Relaxed structures from a DFT study of ZnF2 adsorbed on Mo(110)

They can include metastable forms and reference structures, such as a clean host or a free molecule. Learned potentials proposed many of the starting structures, and made any amorphous part.

A slab (F2Mo64Zn), relaxed in rev-vdW-DF2 with the first 32 atoms held:
67
Lattice="10.9074 0 0 -3.6358 10.2836 0 0 0 22.5" pbc="T T F"
Mo 0 0 6
Mo 2.727 0 6
Mo 5.454 0 6
Mo 8.181 0 6
Mo -0.909 2.571 6
Mo 1.818 2.571 6
Mo 4.545 2.571 6
Mo 7.272 2.571 6
Mo -1.818 5.142 6
Mo 0.909 5.142 6
Mo 3.636 5.142 6
Mo 6.363 5.142 6
Mo -2.727 7.713 6
Mo 0 7.713 6
Mo 2.727 7.713 6
Mo 5.454 7.713 6
Mo 0.909 1.285 8.226
Mo 3.636 1.285 8.226
Mo 6.363 1.285 8.226
Mo 9.089 1.285 8.226
Mo 0 3.856 8.226
Mo 2.727 3.856 8.226
Mo 5.454 3.856 8.226
Mo 8.181 3.856 8.226
Mo -0.909 6.427 8.226
Mo 1.818 6.427 8.226
Mo 4.545 6.427 8.226
Mo 7.272 6.427 8.226
Mo -1.818 8.998 8.226
Mo 0.909 8.998 8.226
Mo 3.636 8.998 8.226
Mo 6.363 8.998 8.226
Mo -1.803 5.164 10.432
Mo 1.81 10.273 10.449
Mo 2.721 0.001 10.462
Mo 8.17 0.011 10.469
Mo 10.88 0.019 10.469
Mo 7.291 2.547 10.485
Mo 1.822 2.572 10.46
Mo 4.564 2.558 10.47
Mo 9.995 2.575 10.462
Mo 0.912 5.14 10.465
Mo 3.645 5.133 10.461
Mo 6.364 5.142 10.463
Mo 0.001 7.718 10.464
Mo 2.729 7.707 10.464
Mo 5.454 7.714 10.456
Mo 8.176 7.72 10.462
Mo 0.894 1.306 12.577
Mo 3.615 1.278 12.585
Mo 0.007 3.884 12.596
Mo 2.753 3.851 12.604
Mo 5.462 3.908 12.622
Mo 8.23 3.917 12.563
Mo -0.905 6.438 12.598
Mo 1.819 6.416 12.598
Mo 4.56 6.427 12.603
Mo 7.267 6.454 12.597
Mo -1.82 8.996 12.6
Mo 0.874 8.961 12.585
Mo 3.613 8.957 12.579
Mo 6.342 9.012 12.59
Mo 6.312 1.196 12.66
Mo 9.127 1.271 12.796
F 6.124 1.171 14.739
F 8.868 1.523 14.761
Zn 7.118 2.97 14.758

A slab (F2Mo64Zn), relaxed in rev-vdW-DF2 with the first 32 atoms held:
67
Lattice="10.9074 0 0 -3.6358 10.2836 0 0 0 22.5" pbc="T T F"
Mo 0 0 6
Mo 2.727 0 6
Mo 5.454 0 6
Mo 8.181 0 6
Mo -0.909 2.571 6
Mo 1.818 2.571 6
Mo 4.545 2.571 6
Mo 7.272 2.571 6
Mo -1.818 5.142 6
Mo 0.909 5.142 6
Mo 3.636 5.142 6
Mo 6.363 5.142 6
Mo -2.727 7.713 6
Mo 0 7.713 6
Mo 2.727 7.713 6
Mo 5.454 7.713 6
Mo 0.909 1.285 8.226
Mo 3.636 1.285 8.226
Mo 6.363 1.285 8.226
Mo 9.089 1.285 8.226
Mo 0 3.856 8.226
Mo 2.727 3.856 8.226
Mo 5.454 3.856 8.226
Mo 8.181 3.856 8.226
Mo -0.909 6.427 8.226
Mo 1.818 6.427 8.226
Mo 4.545 6.427 8.226
Mo 7.272 6.427 8.226
Mo -1.818 8.998 8.226
Mo 0.909 8.998 8.226
Mo 3.636 8.998 8.226
Mo 6.363 8.998 8.226
Mo 1.817 2.578 10.438
Mo 9.992 2.57 10.437
Mo 4.544 10.278 10.438
Mo 7.264 10.279 10.435
Mo 5.439 0.006 10.511
Mo 4.558 2.567 10.495
Mo 7.261 2.569 10.484
Mo -1.816 5.139 10.472
Mo 3.646 5.145 10.451
Mo 6.357 5.144 10.467
Mo 0.912 5.153 10.452
Mo -2.722 7.708 10.469
Mo 0.007 7.71 10.463
Mo 2.721 7.717 10.464
Mo 5.447 7.712 10.461
Mo -0.898 10.28 10.474
Mo 0.909 1.254 12.584
Mo 9.086 1.295 12.597
Mo 2.76 3.839 12.601
Mo 0.002 3.874 12.618
Mo 8.239 3.91 12.57
Mo -0.897 6.436 12.613
Mo 4.577 6.379 12.605
Mo 7.249 6.431 12.606
Mo 1.786 6.48 12.602
Mo -1.863 8.938 12.571
Mo 3.63 9.029 12.607
Mo 6.344 8.995 12.586
Mo 3.458 1.274 12.689
Mo 6.533 1.286 12.658
Mo 5.382 3.888 12.687
Mo 0.981 8.964 12.684
F 5.891 2.535 14.248
F 4.191 0.049 14.259
Zn 1.521 2.753 14.671

A slab (F2Mo64Zn), relaxed in rev-vdW-DF2 with the first 32 atoms held:
67
Lattice="10.9074 0 0 -3.6358 10.2836 0 0 0 22.5" pbc="T T F"
Mo 0 0 6
Mo 2.727 0 6
Mo 5.454 0 6
Mo 8.181 0 6
Mo -0.909 2.571 6
Mo 1.818 2.571 6
Mo 4.545 2.571 6
Mo 7.272 2.571 6
Mo -1.818 5.142 6
Mo 0.909 5.142 6
Mo 3.636 5.142 6
Mo 6.363 5.142 6
Mo -2.727 7.713 6
Mo 0 7.713 6
Mo 2.727 7.713 6
Mo 5.454 7.713 6
Mo 0.909 1.285 8.226
Mo 3.636 1.285 8.226
Mo 6.363 1.285 8.226
Mo 9.089 1.285 8.226
Mo 0 3.856 8.226
Mo 2.727 3.856 8.226
Mo 5.454 3.856 8.226
Mo 8.181 3.856 8.226
Mo -0.909 6.427 8.226
Mo 1.818 6.427 8.226
Mo 4.545 6.427 8.226
Mo 7.272 6.427 8.226
Mo -1.818 8.998 8.226
Mo 0.909 8.998 8.226
Mo 3.636 8.998 8.226
Mo 6.363 8.998 8.226
Mo 6.362 5.136 10.438
Mo 9.081 5.137 10.434
Mo 0 7.72 10.438
Mo 8.175 7.712 10.437
Mo 2.73 0.011 10.452
Mo 5.464 0.003 10.451
Mo 8.175 0.003 10.467
Mo -0.904 2.566 10.469
Mo 1.825 2.568 10.463
Mo 4.539 2.576 10.464
Mo 7.265 2.57 10.461
Mo 0.92 5.138 10.474
Mo 3.621 5.148 10.511
Mo 2.74 7.709 10.495
Mo 5.443 7.711 10.484
Mo -3.633 10.281 10.472
Mo 6.394 1.238 12.605
Mo 0.921 1.293 12.614
Mo 3.604 1.338 12.601
Mo 9.066 1.289 12.606
Mo -0.045 3.796 12.57
Mo 5.448 3.887 12.607
Mo 8.161 3.853 12.586
Mo -0.909 6.395 12.583
Mo 7.268 6.437 12.596
Mo -1.816 9.015 12.619
Mo 0.943 8.98 12.601
Mo 6.421 9.051 12.57
Mo 2.798 3.823 12.685
Mo 1.641 6.415 12.69
Mo 4.714 6.428 12.657
Mo 3.564 9.03 12.687
F 4.073 7.677 14.249
F 2.368 5.187 14.26
Zn -0.3 7.894 14.672
